Relaxed structures: P-3m1 MgCl2(0001) on P6/mmm Li3N(10-10)

6 cells of MgCl2(0001) on 5 of Li3N(10-10), with [11-20] along [1-210]; the film is strained by +2.6% and −0.1% in the plane and −0.6% along its normal. The learned potential PET-MAD placed the film on the substrate, for up to three pairs of terminations. DFT then relaxed up to 6 Å on each side of the interface, with the rest of the substrate held and the rest of the film rigid, and the same atoms of each slab alone.

The interface (48 Cl, 120 Li, 24 Mg and 40 N atoms), relaxed in r2SCAN+rVV10:
232
Lattice="3.6106 0 0 0 19.2659 0 0 0 60.48" pbc="T T F"
Li 0.003 1.922 7.013
Li 0.003 5.775 7.013
Li 0.003 9.628 7.013
Li 0.003 13.482 7.013
Li 0.003 17.335 7.013
Li 1.809 -0.001 8.013
Li 1.809 3.852 8.013
Li 1.809 7.706 8.013
Li 1.809 11.559 8.013
Li 1.809 15.412 8.013
N 1.805 1.925 8.066
N 1.805 5.778 8.066
N 1.805 9.631 8.066
N 1.805 13.484 8.066
N 1.805 17.337 8.066
Li 3.607 1.924 9.103
Li 3.607 5.777 9.103
Li 3.607 9.63 9.103
Li 3.607 13.483 9.103
Li 3.607 17.337 9.103
Li 1.8 1.928 10.125
Li 1.8 5.781 10.125
Li 1.8 9.635 10.125
Li 1.8 13.488 10.125
Li 1.8 17.341 10.125
Li 0.001 0.002 11.166
N 3.61 1.928 11.165
Li 0.001 3.855 11.166
N 3.61 5.781 11.165
Li 0.001 7.708 11.166
N 3.61 9.634 11.165
Li 0.001 11.561 11.166
N 3.61 13.487 11.165
Li 0.001 15.414 11.166
N 3.61 17.34 11.165
Li 1.805 1.927 12.191
Li 1.805 5.78 12.191
Li 1.805 9.633 12.191
Li 1.805 13.486 12.191
Li 1.805 17.339 12.191
Li 0 1.927 13.234
Li 0 5.78 13.234
Li 0 9.633 13.234
Li 0 13.486 13.234
Li 0 17.339 13.234
Li 1.805 0 14.276
N 1.805 1.927 14.276
Li 1.805 3.853 14.276
N 1.805 5.78 14.276
Li 1.805 7.706 14.276
N 1.805 9.633 14.276
Li 1.805 11.559 14.276
N 1.805 13.486 14.276
Li 1.805 15.413 14.276
N 1.805 17.339 14.276
Li 0 1.927 15.318
Li 0 5.78 15.318
Li 0 9.633 15.318
Li 0 13.486 15.318
Li 0 17.339 15.318
Li 1.805 1.927 16.36
Li 1.805 5.78 16.36
Li 1.805 9.633 16.36
Li 1.805 13.486 16.36
Li 1.805 17.339 16.36
Li 0 0 17.403
N 0 1.927 17.403
Li 0 3.853 17.403
N 0 5.78 17.403
Li 0 7.706 17.403
N 0 9.633 17.403
Li 0 11.559 17.403
N 0 13.486 17.403
Li 0 15.413 17.403
N 0 17.339 17.403
Li 1.805 1.927 18.445
Li 1.805 5.78 18.445
Li 1.805 9.633 18.445
Li 1.805 13.486 18.445
Li 1.805 17.339 18.445
Li 0 1.927 19.487
Li 0 5.78 19.487
Li 0 9.633 19.487
Li 0 13.486 19.487
Li 0 17.339 19.487
Li 1.805 0 20.53
N 1.805 1.927 20.53
Li 1.805 3.853 20.53
N 1.805 5.78 20.53
Li 1.805 7.706 20.53
N 1.805 9.633 20.53
Li 1.805 11.559 20.53
N 1.805 13.486 20.53
Li 1.805 15.413 20.53
N 1.805 17.339 20.53
Li 0 1.927 21.572
Li 0 5.78 21.572
Li 0 9.633 21.572
Li 0 13.486 21.572
Li 0 17.339 21.572
Li 1.805 1.927 22.614
Li 1.805 5.78 22.614
Li 1.805 9.633 22.614
Li 1.805 13.486 22.614
Li 1.805 17.339 22.614
Li 0 0 23.657
N 0 1.927 23.657
Li 0 3.853 23.657
N 0 5.78 23.657
Li 0 7.706 23.657
N 0 9.633 23.657
Li 0 11.559 23.657
N 0 13.486 23.657
Li 0 15.413 23.657
N 0 17.339 23.657
Li 1.805 1.927 24.699
Li 1.805 5.78 24.699
Li 1.805 9.633 24.699
Li 1.805 13.486 24.699
Li 1.805 17.339 24.699
Li 0 1.927 25.741
Li 0 5.78 25.741
Li 0 9.633 25.741
Li 0 13.486 25.741
Li 0 17.339 25.741
Li 1.803 0.001 26.778
N 1.806 1.928 26.775
Li 1.805 3.854 26.773
N 1.804 5.781 26.773
Li 1.804 7.709 26.782
N 1.804 9.637 26.771
Li 1.805 11.562 26.772
N 1.806 13.487 26.776
Li 1.803 15.412 26.777
N 1.8 17.339 26.767
Li 0.001 1.919 27.815
Li 3.609 5.796 27.814
Li 3.608 9.643 27.812
Li 0.001 13.498 27.817
Li 3.601 17.33 27.804
Li 1.805 1.961 28.844
Li 1.803 5.751 28.835
Li 1.802 9.642 28.829
Li 1.806 13.454 28.847
Li 1.796 17.349 28.819
Li 3.602 0.002 29.923
N 0.003 1.928 29.889
N 3.607 5.784 29.887
Li 3.605 7.706 29.924
N 3.605 9.629 29.88
N 0.004 13.486 29.893
Li 3.603 15.414 29.929
N 3.593 17.342 29.866
Li 0.001 3.855 29.972
Li 3.61 11.558 29.969
Li 1.81 1.89 30.926
Li 1.802 5.814 30.908
Li 1.798 9.603 30.899
Li 1.812 13.521 30.93
Li 1.781 17.343 30.889
Cl 0.169 4.5 33.524
Cl 1.961 7.747 33.467
Cl 0.168 10.969 33.532
Cl 1.966 1.298 33.566
Cl 1.966 14.18 33.569
Cl 0.177 17.367 33.613
Mg 0.16 6.663 34.821
Mg 0.168 0.242 34.935
Mg 1.97 3.461 34.904
Mg 1.969 9.883 34.878
Mg 0.164 13.08 34.903
Mg 1.975 16.303 34.973
Cl 1.968 5.62 36.205
Cl 0.16 8.787 36.204
Cl 0.163 2.392 36.265
Cl 1.972 12.005 36.254
Cl 0.165 15.204 36.296
Cl 1.977 18.452 36.302
Cl 1.974 1.277 39.338
Cl 0.169 4.488 39.338
Cl 1.974 7.699 39.338
Cl 0.169 10.91 39.338
Cl 1.974 14.121 39.338
Cl 0.169 17.332 39.338
Mg 0.169 0.206 40.689
Mg 1.975 3.417 40.689
Mg 0.169 6.628 40.689
Mg 1.975 9.839 40.689
Mg 0.169 13.05 40.689
Mg 1.975 16.261 40.689
Cl 0.169 2.344 42.038
Cl 1.974 5.555 42.038
Cl 0.169 8.766 42.038
Cl 1.974 11.977 42.038
Cl 0.169 15.188 42.038
Cl 1.974 18.399 42.038
Cl 1.974 1.277 45.146
Cl 0.169 4.488 45.146
Cl 1.974 7.699 45.146
Cl 0.169 10.91 45.146
Cl 1.974 14.121 45.146
Cl 0.169 17.332 45.146
Mg 0.169 0.206 46.496
Mg 1.975 3.417 46.496
Mg 0.169 6.628 46.496
Mg 1.975 9.839 46.496
Mg 0.169 13.05 46.496
Mg 1.975 16.261 46.496
Cl 0.169 2.344 47.845
Cl 1.974 5.555 47.845
Cl 0.169 8.766 47.845
Cl 1.974 11.977 47.845
Cl 0.169 15.188 47.845
Cl 1.974 18.399 47.845
Cl 1.967 1.249 50.932
Cl 0.162 4.46 50.932
Cl 1.967 7.671 50.932
Cl 0.162 10.882 50.932
Cl 1.967 14.093 50.932
Cl 0.162 17.304 50.932
Mg 0.161 0.177 52.281
Mg 1.966 3.388 52.281
Mg 0.161 6.599 52.281
Mg 1.966 9.81 52.281
Mg 0.161 13.021 52.281
Mg 1.966 16.232 52.281
Cl 0.163 2.317 53.642
Cl 1.968 5.528 53.642
Cl 0.163 8.739 53.642
Cl 1.968 11.95 53.642
Cl 0.163 15.161 53.642
Cl 1.968 18.372 53.642

The strained slab of P-3m1 MgCl2(0001) alone (48 Cl and 24 Mg atoms), relaxed in r2SCAN+rVV10:
72
Lattice="3.6106 0 0 0 19.2659 0 0 0 33.6" pbc="T T F"
Cl 1.976 1.323 6.756
Cl 0.169 4.534 6.758
Cl 1.975 7.745 6.755
Cl 0.17 10.955 6.758
Cl 1.977 14.166 6.757
Cl 0.173 17.375 6.759
Mg 0.169 0.252 8.117
Mg 1.974 3.463 8.117
Mg 0.168 6.676 8.116
Mg 1.974 9.885 8.116
Mg 0.17 13.096 8.118
Mg 1.977 16.306 8.118
Cl 0.17 2.388 9.466
Cl 1.975 5.601 9.464
Cl 0.171 8.812 9.465
Cl 1.976 12.022 9.466
Cl 0.174 15.231 9.466
Cl 1.976 18.444 9.465
Cl 1.982 1.282 12.54
Cl 0.177 4.493 12.54
Cl 1.982 7.704 12.54
Cl 0.177 10.915 12.54
Cl 1.982 14.125 12.54
Cl 0.177 17.337 12.54
Mg 0.178 0.21 13.891
Mg 1.983 3.421 13.891
Mg 0.178 6.632 13.891
Mg 1.983 9.843 13.891
Mg 0.178 13.054 13.891
Mg 1.983 16.265 13.891
Cl 0.177 2.349 15.24
Cl 1.982 5.56 15.24
Cl 0.177 8.771 15.24
Cl 1.982 11.982 15.24
Cl 0.177 15.193 15.24
Cl 1.982 18.404 15.24
Cl 1.982 1.282 18.348
Cl 0.177 4.493 18.348
Cl 1.982 7.704 18.348
Cl 0.177 10.915 18.348
Cl 1.982 14.125 18.348
Cl 0.177 17.337 18.348
Mg 0.178 0.21 19.699
Mg 1.983 3.421 19.699
Mg 0.178 6.632 19.699
Mg 1.983 9.843 19.699
Mg 0.178 13.054 19.699
Mg 1.983 16.265 19.699
Cl 0.177 2.349 21.048
Cl 1.982 5.56 21.048
Cl 0.177 8.771 21.048
Cl 1.982 11.982 21.048
Cl 0.177 15.193 21.048
Cl 1.982 18.404 21.048
Cl 1.976 1.254 24.135
Cl 0.17 4.465 24.135
Cl 1.976 7.676 24.135
Cl 0.17 10.887 24.135
Cl 1.976 14.098 24.135
Cl 0.17 17.309 24.135
Mg 0.169 0.181 25.483
Mg 1.975 3.392 25.483
Mg 0.169 6.603 25.483
Mg 1.975 9.814 25.483
Mg 0.169 13.025 25.483
Mg 1.975 16.236 25.483
Cl 0.172 2.322 26.845
Cl 1.977 5.533 26.845
Cl 0.172 8.744 26.845
Cl 1.977 11.955 26.845
Cl 0.172 15.166 26.845
Cl 1.977 18.377 26.845
